Relaxed surfaces of N8Al8Sn5 (P3m1)

Miller indices refer to the conventional cell with roughly a = 3.1 Å, c = 70.6 Å. A slab's termination, or an adsorbate's site, needn't be the most stable one. Unless it was free, the lattice is the bulk crystal's, which may come from another functional.

A (0001) slab (16 Al, 16 N and 10 Sn atoms), relaxed in r2SCAN with the first 37 atoms held:
42
Lattice="3.135 0 0 -1.5675 2.715 0 0 0 81.5132" pbc="T T F"
N 0 1.81 11.853
Al 0 0 12.422
N 0 0 14.327
Al 0 1.81 14.898
N 0 1.81 16.803
Al 0 0 17.373
N 0 0 19.278
Al 0 1.81 19.849
N 0 1.81 21.754
Al 0 0 22.325
N 0 0 24.229
Al 0 1.81 24.8
N 0 1.81 26.705
Al 0 0 27.276
N 0 0 29.18
Al 0 1.81 29.751
N 0 1.81 31.656
Al 0 0 32.227
N 0 0 34.131
Al 0 1.81 34.702
N 0 1.81 36.607
Al 0 0 37.178
N 0 0 39.082
Al 0 1.81 39.653
N 0 1.81 41.558
Al 0 0 42.129
N 0 0 44.033
Al 0 1.81 44.605
N 0 1.81 46.512
Al 0 0 47.096
Sn 0 0 49.872
Sn 0 0 52.893
Sn 0 0 55.939
Sn 0 0 59.057
Sn 0 0 62.12
Sn 0 0 65.182
Sn 0 0 68.215
Sn 0 0 7.167
N 0 0 9.396
Al 0 1.81 9.946
Sn 0 0 71.252
Sn 0 0 74.265

A (0001) slab (48 Al, 48 N and 30 Sn atoms), relaxed in r2SCAN with the first 111 atoms held:
126
Lattice="5.43 0 0 2.715 4.7025 0 0 0 81.5132" pbc="T T F"
N 1.81 0 11.853
N 4.525 1.568 11.853
N 1.81 3.135 11.853
Al 0 0 12.422
Al 2.715 1.568 12.422
Al 5.43 3.135 12.422
N 0 0 14.327
N 2.715 1.568 14.327
N 5.43 3.135 14.327
Al 1.81 0 14.898
Al 4.525 1.568 14.898
Al 1.81 3.135 14.898
N 1.81 0 16.803
N 4.525 1.568 16.803
N 1.81 3.135 16.803
Al 0 0 17.373
Al 2.715 1.568 17.373
Al 5.43 3.135 17.373
N 0 0 19.278
N 2.715 1.568 19.278
N 5.43 3.135 19.278
Al 1.81 0 19.849
Al 4.525 1.568 19.849
Al 1.81 3.135 19.849
N 1.81 0 21.754
N 4.525 1.568 21.754
N 1.81 3.135 21.754
Al 0 0 22.325
Al 2.715 1.568 22.325
Al 5.43 3.135 22.325
N 0 0 24.229
N 2.715 1.568 24.229
N 5.43 3.135 24.229
Al 1.81 0 24.8
Al 4.525 1.568 24.8
Al 1.81 3.135 24.8
N 1.81 0 26.705
N 4.525 1.568 26.705
N 1.81 3.135 26.705
Al 0 0 27.276
Al 2.715 1.568 27.276
Al 5.43 3.135 27.276
N 0 0 29.18
N 2.715 1.568 29.18
N 5.43 3.135 29.18
Al 1.81 0 29.751
Al 4.525 1.568 29.751
Al 1.81 3.135 29.751
N 1.81 0 31.656
N 4.525 1.568 31.656
N 1.81 3.135 31.656
Al 0 0 32.227
Al 2.715 1.568 32.227
Al 5.43 3.135 32.227
N 0 0 34.131
N 2.715 1.568 34.131
N 5.43 3.135 34.131
Al 1.81 0 34.702
Al 4.525 1.568 34.702
Al 1.81 3.135 34.702
N 1.81 0 36.607
N 4.525 1.568 36.607
N 1.81 3.135 36.607
Al 0 0 37.178
Al 2.715 1.568 37.178
Al 5.43 3.135 37.178
N 0 0 39.082
N 2.715 1.568 39.082
N 5.43 3.135 39.082
Al 1.81 0 39.653
Al 4.525 1.568 39.653
Al 1.81 3.135 39.653
N 1.81 0 41.558
N 4.525 1.568 41.558
N 1.81 3.135 41.558
Al 0 0 42.129
Al 2.715 1.568 42.129
Al 5.43 3.135 42.129
N 0 0 44.033
N 2.715 1.568 44.033
N 5.43 3.135 44.033
Al 1.81 0 44.605
Al 4.525 1.568 44.605
Al 1.81 3.135 44.605
N 1.81 0 46.512
N 4.525 1.568 46.512
N 1.81 3.135 46.512
Al 0 0 47.096
Al 2.715 1.568 47.096
Al 5.43 3.135 47.096
Sn 0 0 49.872
Sn 2.715 1.568 49.872
Sn 5.43 3.135 49.872
Sn 0 0 52.893
Sn 2.715 1.568 52.893
Sn 5.43 3.135 52.893
Sn 0 0 55.939
Sn 2.715 1.568 55.939
Sn 5.43 3.135 55.939
Sn 0 0 59.057
Sn 2.715 1.568 59.057
Sn 5.43 3.135 59.057
Sn 0 0 62.12
Sn 2.715 1.568 62.12
Sn 5.43 3.135 62.12
Sn 0 0 65.182
Sn 2.715 1.568 65.182
Sn 5.43 3.135 65.182
Sn 0 0 68.215
Sn 2.715 1.568 68.215
Sn 5.43 3.135 68.215
Sn 0 0 7.165
Sn 2.715 1.568 7.165
Sn 5.43 3.135 7.165
N 0 0 9.396
N 2.715 1.568 9.396
N 5.43 3.135 9.396
Al 1.81 0 9.945
Al 4.525 1.567 9.945
Al 1.81 3.135 9.945
Sn 0 0 71.262
Sn 2.715 1.568 71.262
Sn 5.43 3.135 72.117
Sn 0 0 74.315
Sn 2.715 1.568 74.315
Sn 5.43 3.135 75.19
